Relaxed structures from a DFT study of these cases:
- a large monolayer island on the (110) surface of NiAl (Pm-3m); unreconstructed, the step along [1-11] and the step along [001]
- the step along [1-10] on the (110) surface of NiAl (Pm-3m); unreconstructed, one layer high
- the step along [1-11] on the (110) surface of NiAl (Pm-3m); unreconstructed, one layer high
- the step along [001] on the (110) surface of NiAl (Pm-3m); unreconstructed, one layer high

They can include metastable forms, forms that only their symmetry keeps from distorting, and reference structures, such as a clean host or a free molecule. Many lattices were held, and may come from another functional.

A slab (23 Al and 22 Ni atoms), relaxed in PBEsol:
45
Lattice="2.8629 0 0 0 10.3223 0 0 0 29.5" pbc="T T F"
Al 1.431 8.125 6.06
Ni 0 9.968 6.565
Al 1.431 1.616 6.755
Ni 0 3.505 7.346
Al 1.431 5.468 7.472
Ni 0 7.44 7.924
Al 1.431 9.503 8.448
Ni 0 1.178 8.835
Al 1.431 3.169 9.223
Ni 0 5.177 9.561
Al 1.431 7.143 9.948
Ni 0 9.134 10.417
Al 1.431 0.786 10.803
Ni 0 2.771 11.188
Al 1.431 4.765 11.556
Ni 0 6.742 11.943
Al 1.431 8.719 12.382
Ni 0 0.391 12.775
Al 1.431 2.379 13.168
Ni 0 4.353 13.542
Al 1.431 6.342 13.949
Ni 0 8.33 14.358
Al 1.431 0 14.75
Ni 0 1.992 15.142
Al 1.431 3.981 15.551
Ni 0 5.969 15.958
Al 1.431 7.943 16.332
Ni 0 9.931 16.725
Al 1.431 1.603 17.118
Ni 0 3.58 17.557
Al 1.431 5.557 17.944
Ni 0 7.551 18.312
Al 1.431 9.536 18.697
Ni 0 1.188 19.083
Al 1.431 3.179 19.552
Ni 0 5.145 19.939
Al 1.431 7.154 20.277
Ni 0 9.144 20.665
Al 1.431 0.82 21.052
Ni 0 2.882 21.576
Al 1.431 4.854 22.028
Ni 0 6.817 22.154
Al 1.431 8.706 22.745
Ni 0 0.354 22.935
Al 1.431 2.197 23.44

A slab (17 Al and 16 Ni atoms), relaxed in PBEsol:
33
Lattice="2.8629 0 0 0 10.3223 0 0 0 24.7" pbc="T T F"
Al 1.431 9.727 6.02
Ni 0 1.243 6.529
Al 1.431 3.206 6.757
Ni 0 5.09 7.344
Al 1.431 7.053 7.447
Ni 0 9.032 7.873
Al 1.431 0.777 8.416
Ni 0 2.756 8.845
Al 1.431 4.747 9.225
Ni 0 6.774 9.534
Al 1.431 8.744 9.897
Ni 0 0.408 10.386
Al 1.431 2.374 10.819
Ni 0 4.355 11.206
Al 1.431 6.358 11.517
Ni 0 8.346 11.879
Al 1.431 0 12.35
Ni 0 1.976 12.821
Al 1.431 3.964 13.183
Ni 0 5.968 13.494
Al 1.431 7.949 13.881
Ni 0 9.915 14.314
Al 1.431 1.579 14.803
Ni 0 3.548 15.166
Al 1.431 5.576 15.475
Ni 0 7.566 15.855
Al 1.431 9.546 16.284
Ni 0 1.29 16.827
Al 1.431 3.269 17.253
Ni 0 5.233 17.356
Al 1.431 7.116 17.943
Ni 0 9.08 18.171
Al 1.431 0.595 18.68

A slab (31 Al and 32 Ni atoms), relaxed in PBEsol:
63
Lattice="2.8629 0 0 0 14.3145 0 0 0 29.7" pbc="T T F"
Ni 0 9.578 6.146
Al 1.431 11.528 6.241
Ni 0 13.486 6.695
Al 1.431 1.182 6.765
Ni 0 3.149 7.216
Al 1.431 5.164 7.288
Ni 0 7.152 7.693
Al 1.431 9.143 7.968
Ni 0 11.19 8.338
Al 1.431 13.194 8.585
Ni 0 0.891 8.868
Al 1.431 2.894 9.115
Ni 0 4.903 9.384
Al 1.431 6.895 9.646
Ni 0 8.909 9.991
Al 1.431 10.899 10.299
Ni 0 12.91 10.581
Al 1.431 0.592 10.856
Ni 0 2.596 11.108
Al 1.431 4.597 11.391
Ni 0 6.59 11.664
Al 1.431 8.585 11.992
Ni 0 10.583 12.289
Al 1.431 12.589 12.581
Ni 0 0.27 12.85
Al 1.431 2.288 13.118
Ni 0 4.286 13.399
Al 1.431 6.294 13.687
Ni 0 8.289 14.002
Al 1.431 10.298 14.294
Ni 0 12.303 14.582
Al 1.431 0 14.85
Ni 0 2.012 15.118
Al 1.431 4.017 15.406
Ni 0 6.025 15.698
Al 1.431 8.02 16.013
Ni 0 10.029 16.301
Al 1.431 12.027 16.582
Ni 0 14.045 16.85
Al 1.431 1.726 17.119
Ni 0 3.732 17.411
Al 1.431 5.729 17.708
Ni 0 7.724 18.036
Al 1.431 9.717 18.309
Ni 0 11.718 18.592
Al 1.431 13.722 18.844
Ni 0 1.404 19.119
Al 1.431 3.415 19.401
Ni 0 5.405 19.709
Al 1.431 7.419 20.054
Ni 0 9.411 20.316
Al 1.431 11.42 20.585
Ni 0 13.423 20.832
Al 1.431 1.12 21.115
Ni 0 3.124 21.362
Al 1.431 5.171 21.732
Ni 0 7.163 22.007
Al 1.431 9.15 22.412
Ni 0 11.165 22.484
Al 1.431 13.133 22.935
Ni 0 0.829 23.005
Al 1.431 2.787 23.459
Ni 0 4.736 23.554

A slab (22 Al and 23 Ni atoms), relaxed in PBEsol:
45
Lattice="2.8629 0 0 0 14.3145 0 0 0 24.6" pbc="T T F"
Ni 0 13.288 6.144
Al 1.431 0.922 6.258
Ni 0 2.865 6.746
Al 1.431 4.871 6.82
Ni 0 6.833 7.271
Al 1.431 8.844 7.318
Ni 0 10.834 7.71
Al 1.431 12.833 7.958
Ni 0 0.563 8.351
Al 1.431 2.573 8.633
Ni 0 4.58 8.933
Al 1.431 6.586 9.17
Ni 0 8.6 9.418
Al 1.431 10.595 9.653
Ni 0 12.614 9.976
Al 1.431 0.29 10.312
Ni 0 2.298 10.628
Al 1.431 4.295 10.927
Ni 0 6.301 11.169
Al 1.431 8.309 11.421
Ni 0 10.315 11.658
Al 1.431 12.312 11.975
Ni 0 0 12.3
Al 1.431 2.002 12.625
Ni 0 3.999 12.942
Al 1.431 6.006 13.179
Ni 0 8.013 13.431
Al 1.431 10.019 13.673
Ni 0 12.016 13.972
Al 1.431 14.024 14.288
Ni 0 1.7 14.624
Al 1.431 3.719 14.947
Ni 0 5.715 15.182
Al 1.431 7.728 15.43
Ni 0 9.735 15.667
Al 1.431 11.741 15.967
Ni 0 13.751 16.249
Al 1.431 1.482 16.642
Ni 0 3.48 16.89
Al 1.431 5.47 17.282
Ni 0 7.481 17.329
Al 1.431 9.443 17.78
Ni 0 11.45 17.854
Al 1.431 13.393 18.342
Ni 0 1.026 18.456

A slab (32 Al and 31 Ni atoms), relaxed in PBEsol:
63
Lattice="2.8629 0 0 0 14.3145 0 0 0 29.7" pbc="T T F"
Al 1.431 9.67 6.012
Ni 0 11.543 6.412
Al 1.431 13.527 6.507
Ni 0 1.147 6.975
Al 1.431 3.141 7.041
Ni 0 5.08 7.512
Al 1.431 7.06 7.55
Ni 0 9.059 7.899
Al 1.431 11.157 8.317
Ni 0 13.168 8.602
Al 1.431 0.859 8.865
Ni 0 2.858 9.149
Al 1.431 4.863 9.415
Ni 0 6.886 9.656
Al 1.431 8.874 9.933
Ni 0 10.881 10.306
Al 1.431 12.885 10.587
Ni 0 0.588 10.855
Al 1.431 2.582 11.138
Ni 0 4.58 11.41
Al 1.431 6.586 11.675
Ni 0 8.58 11.946
Al 1.431 10.58 12.291
Ni 0 12.589 12.583
Al 1.431 0.281 12.855
Ni 0 2.282 13.127
Al 1.431 4.298 13.414
Ni 0 6.301 13.69
Al 1.431 8.295 13.984
Ni 0 10.294 14.289
Al 1.431 12.304 14.574
Ni 0 0 14.85
Al 1.431 2.011 15.126
Ni 0 4.021 15.411
Al 1.431 6.019 15.716
Ni 0 8.014 16.01
Al 1.431 10.017 16.286
Ni 0 12.033 16.573
Al 1.431 14.033 16.845
Ni 0 1.725 17.117
Al 1.431 3.735 17.409
Ni 0 5.734 17.754
Al 1.431 7.728 18.025
Ni 0 9.734 18.29
Al 1.431 11.733 18.562
Ni 0 13.726 18.845
Al 1.431 1.429 19.113
Ni 0 3.433 19.394
Al 1.431 5.441 19.767
Ni 0 7.428 20.044
Al 1.431 9.451 20.285
Ni 0 11.456 20.551
Al 1.431 13.456 20.835
Ni 0 1.146 21.098
Al 1.431 3.157 21.383
Ni 0 5.255 21.801
Al 1.431 7.255 22.15
Ni 0 9.234 22.188
Al 1.431 11.173 22.659
Ni 0 13.167 22.725
Al 1.431 0.787 23.193
Ni 0 2.771 23.288
Al 1.431 4.645 23.688

A slab (23 Al and 22 Ni atoms), relaxed in PBEsol:
45
Lattice="2.8629 0 0 0 14.3145 0 0 0 24.6" pbc="T T F"
Al 1.431 13.405 6.024
Ni 0 0.955 6.44
Al 1.431 2.937 6.544
Ni 0 4.865 7.022
Al 1.431 6.856 7.078
Ni 0 8.797 7.547
Al 1.431 10.779 7.559
Ni 0 12.784 7.902
Al 1.431 0.572 8.34
Ni 0 2.575 8.641
Al 1.431 4.58 8.916
Ni 0 6.581 9.193
Al 1.431 8.59 9.442
Ni 0 10.626 9.66
Al 1.431 12.611 9.938
Ni 0 0.311 10.327
Al 1.431 2.303 10.639
Ni 0 4.305 10.913
Al 1.431 6.3 11.178
Ni 0 8.308 11.425
Al 1.431 10.315 11.674
Ni 0 12.313 11.941
Al 1.431 0 12.3
Ni 0 2.001 12.659
Al 1.431 3.999 12.926
Ni 0 6.006 13.175
Al 1.431 8.015 13.422
Ni 0 10.009 13.687
Al 1.431 12.011 13.961
Ni 0 14.003 14.273
Al 1.431 1.703 14.662
Ni 0 3.689 14.94
Al 1.431 5.725 15.158
Ni 0 7.733 15.407
Al 1.431 9.734 15.684
Ni 0 11.74 15.959
Al 1.431 13.743 16.26
Ni 0 1.53 16.698
Al 1.431 3.536 17.041
Ni 0 5.517 17.053
Al 1.431 7.459 17.522
Ni 0 9.45 17.578
Al 1.431 11.377 18.056
Ni 0 13.359 18.16
Al 1.431 0.909 18.576
